Relaxed crystal structures

Zr8C3N2 (C2/m), relaxed in r2SCAN+rVV10:
{"group": "C2/m", "cell": {"a": 11.401, "b": 6.581, "c": 5.727, "beta": 109.82}, "sites": [["Zr", "4i", 0.1206, 0, 0.7414], ["Zr", "4i", 0.3759, 0, 0.272], ["Zr", "8j", 0.125, 0.2424, 0.2633], ["C", "2a", 0, 0, 0], ["C", "4h", 0, 0.2509, 0.5], ["N", "4i", 0.2501, 0, 0.501]]}

Zr5Sn3C (P63/mcm), relaxed in r2SCAN+rVV10:
{"group": "P6_3/mcm", "cell": {"a": 8.455, "c": 5.827}, "sites": [["Zr", "4d", "1/3", "2/3", 0], ["Zr", "6g", 0.2199, 0, 0.25], ["Sn", "6g", 0.5959, 0, 0.25], ["C", "2b", 0, 0, 0]]}

Zr4GaC2 (Cmcm), relaxed in r2SCAN+rVV10:
{"group": "Cmcm", "cell": {"a": 3.418, "b": 11.329, "c": 11.844}, "sites": [["Zr", "4a", 0, 0, 0], ["Zr", "4c", 0, 0.424, 0.25], ["Zr", "8f", 0, 0.2624, 0.607], ["Ga", "4c", 0, 0.1101, 0.25], ["C", "8f", 0, 0.3638, 0.0601]]}

Zr4GaC2 (P63/mmc), relaxed in r2SCAN+rVV10:
{"group": "P6_3/mmc", "cell": {"a": 3.326, "c": 24.872}, "sites": [["Zr", "4f", "1/3", "2/3", 0.0573], ["Zr", "4e", 0, 0, 0.1586], ["Ga", "2c", "1/3", "2/3", 0.25], ["C", "4f", "2/3", "1/3", 0.1085]]}

Zr3PbC (Cmcm), relaxed in r2SCAN+rVV10:
{"group": "Cmcm", "cell": {"a": 3.456, "b": 12.175, "c": 9.183}, "sites": [["Zr", "4c", 0, 0.0383, 0.25], ["Zr", "8f", 0, 0.3799, 0.0423], ["Pb", "4c", 0, 0.7455, 0.25], ["C", "4a", 0, 0, 0]]}

Zr3PbC (Pm-3m), relaxed in r2SCAN+rVV10:
{"group": "Pm-3m", "cell": {"a": 4.574}, "sites": [["Pb", "1a", 0, 0, 0], ["C", "1b", 0.5, 0.5, 0.5], ["Zr", "3c", 0, 0.5, 0.5]]}

HfZr2C3 (P-3m1), relaxed in r2SCAN+rVV10:
{"group": "P-3m1", "cell": {"a": 3.308, "c": 8.106}, "sites": [["Hf", "1a", 0, 0, 0], ["Zr", "2d", "1/3", "2/3", 0.332], ["C", "1b", 0, 0, 0.5], ["C", "2d", "1/3", "2/3", 0.8366]]}

Zr5Ga2C3 (R-3m), relaxed in r2SCAN+rVV10:
{"group": "R-3m", "cell": {"a": 3.333, "c": 50.299}, "sites": [["Zr", "3a", 0, 0, 0], ["Zr", "6c", 0, 0, 0.1918], ["Zr", "6c", 0, 0, 0.2817], ["Ga", "6c", 0, 0, 0.0968], ["C", "3b", 0, 0, 0.5], ["C", "6c", 0, 0, 0.3614]]}
